Relaxed structures: I-42m Ag2BaGeS4(100) on Fd-3m Si(111)

1 cell of Ag2BaGeS4(100) on 4 of Si(111), with [010] along [1-21]; the film is strained by −2.4% and −4.0% in the plane and +3.8% along its normal. The learned potential PET-MAD placed the film on the substrate, for up to three pairs of terminations. DFT then relaxed up to 6 Å on each side of the interface, with the rest of the substrate held and the rest of the film rigid, and the same atoms of each slab alone.

The interface (14 Ag, 7 Ba, 7 Ge, 4 H, 28 S and 64 Si atoms), relaxed in r2SCAN+rVV10:
124
Lattice="0 6.6516 0 -7.6806 0 0 0 0 64" pbc="T T F"
H -7.669 0.006 7.078
H -3.829 0.006 7.078
H -5.749 3.332 7.078
H -1.909 3.332 7.078
Si -7.672 0.004 8.572
Si -3.832 0.004 8.572
Si -5.752 3.33 8.572
Si -1.912 3.33 8.572
Si -5.753 1.111 9.328
Si -1.913 1.111 9.328
Si -7.673 4.437 9.328
Si -3.833 4.437 9.328
Si -5.751 1.112 11.677
Si -1.911 1.112 11.677
Si -7.671 4.438 11.677
Si -3.831 4.438 11.677
Si -7.671 2.22 12.457
Si -3.831 2.22 12.457
Si -5.751 5.546 12.457
Si -1.911 5.546 12.457
Si -3.84 2.217 14.803
Si 0 2.217 14.803
Si -5.76 5.543 14.803
Si -1.92 5.543 14.803
Si -3.84 0 15.587
Si 0 0 15.587
Si -5.76 3.326 15.587
Si -1.92 3.326 15.587
Si -3.84 0 17.939
Si 0 0 17.939
Si -5.76 3.326 17.939
Si -1.92 3.326 17.939
Si -5.76 1.109 18.723
Si -1.92 1.109 18.723
Si -3.84 4.434 18.723
Si 0 4.434 18.723
Si -5.76 1.109 21.075
Si -1.92 1.109 21.075
Si -3.84 4.434 21.075
Si 0 4.434 21.075
Si -3.84 2.217 21.859
Si 0 2.217 21.859
Si -5.76 5.543 21.859
Si -1.92 5.543 21.859
Si -3.84 2.217 24.21
Si 0 2.217 24.21
Si -5.76 5.543 24.21
Si -1.92 5.543 24.21
Si -3.84 0 24.994
Si 0 0 24.994
Si -5.76 3.326 24.994
Si -1.92 3.326 24.994
Si -0.011 0.007 27.335
Si -1.914 3.325 27.334
Si -5.732 3.329 27.363
Si -3.851 6.633 27.358
Si -5.775 1.104 28.133
Si -1.936 1.113 28.11
Si -7.674 4.443 28.094
Si -3.802 4.419 28.193
Si -0.08 4.483 30.433
Si -5.75 1.112 30.496
Si -1.993 1.082 30.451
Si -3.764 4.375 30.58
Si -0.054 2.251 31.113
Si -5.758 5.473 31.131
Si -3.852 2.137 31.437
Si -1.894 5.616 31.442
S -0.414 2.381 33.29
S -5.646 5.467 33.337
Ag -4.542 1.209 33.636
Ag -1.139 6.545 33.624
Ge -6.82 3.86 34.496
Ba -2.986 3.951 34.497
S -5.525 2.538 35.656
S -0.395 5.179 35.717
S -1.743 1.809 36.526
S -4.25 5.992 36.54
Ba -6.833 0.578 37.895
Ge -2.989 0.577 37.864
Ag -1.431 3.84 37.935
Ag -4.538 3.947 37.919
S -4.21 1.845 39.218
S -1.773 5.958 39.216
S -0.352 2.604 40.087
S -5.633 5.2 40.086
Ag -4.969 0.579 41.434
Ag -1.007 0.576 41.437
Ge -6.833 3.902 41.414
Ba -2.994 3.902 41.403
S -5.613 2.633 42.751
S -0.369 5.17 42.753
S -1.793 1.875 43.62
S -4.192 5.93 43.621
Ba -6.834 0.576 44.938
Ge -2.993 0.577 44.949
Ag -4.848 3.902 44.971
Ag -1.128 3.905 44.969
S -4.21 1.845 46.288
S -1.773 5.958 46.285
S -0.352 2.604 47.156
S -5.633 5.2 47.155
Ag -4.969 0.579 48.504
Ag -1.007 0.576 48.506
Ge -6.833 3.902 48.484
Ba -2.994 3.902 48.473
S -5.613 2.633 49.82
S -0.369 5.17 49.822
S -1.793 1.875 50.69
S -4.192 5.93 50.691
Ba -6.834 0.577 52.011
Ge -2.993 0.578 52.025
Ag -4.539 3.916 52.061
Ag -1.442 3.887 52.062
S -4.225 1.851 53.348
S -1.762 5.952 53.346
S -0.358 2.566 54.384
S -5.633 5.242 54.386
Ba -2.999 3.898 55.523
Ag -0.572 0.448 55.583
Ag -5.418 0.708 55.587
Ge -6.838 3.905 55.753
S -5.494 2.675 57.003
S -0.505 5.135 57.002

The strained slab of I-42m Ag2BaGeS4(100) alone (14 Ag, 7 Ba, 7 Ge and 28 S atoms), relaxed in r2SCAN+rVV10:
56
Lattice="0 6.6516 0 -7.6806 0 0 0 0 38.4" pbc="T T F"
S -0.477 2.658 7.138
S -5.477 5.114 7.139
Ge -6.817 3.886 8.387
Ag -5.399 0.42 8.573
Ag -0.557 0.703 8.576
Ba -2.976 3.887 8.609
S -5.606 2.546 9.754
S -0.345 5.227 9.754
S -1.754 1.855 10.813
S -4.199 5.919 10.813
Ba -6.816 0.562 12.126
Ge -2.976 0.561 12.126
Ag -4.532 3.873 12.13
Ag -1.418 3.903 12.125
S -4.194 1.83 13.467
S -1.757 5.943 13.465
S -0.336 2.589 14.336
S -5.617 5.185 14.335
Ag -4.952 0.564 15.683
Ag -0.991 0.561 15.686
Ge -6.817 3.887 15.664
Ba -2.978 3.887 15.652
S -5.597 2.618 17
S -0.353 5.155 17.002
S -1.777 1.86 17.869
S -4.176 5.915 17.87
Ba -6.818 0.561 19.187
Ge -2.977 0.561 19.198
Ag -4.832 3.887 19.221
Ag -1.112 3.89 19.218
S -4.194 1.83 20.537
S -1.757 5.943 20.534
S -0.336 2.589 21.405
S -5.617 5.185 21.404
Ge -6.817 3.887 22.733
Ba -2.978 3.887 22.722
Ag -4.952 0.564 22.753
Ag -0.991 0.561 22.755
S -5.597 2.618 24.069
S -0.353 5.155 24.071
S -1.777 1.86 24.939
S -4.176 5.915 24.94
Ba -6.818 0.562 26.261
Ge -2.977 0.563 26.274
Ag -4.523 3.901 26.31
Ag -1.425 3.872 26.311
S -4.209 1.836 27.597
S -1.746 5.937 27.595
S -0.342 2.55 28.633
S -5.617 5.227 28.635
Ag -0.555 0.433 29.832
Ag -5.402 0.693 29.836
Ba -2.983 3.883 29.773
Ge -6.822 3.89 30.002
S -5.478 2.66 31.252
S -0.489 5.12 31.251
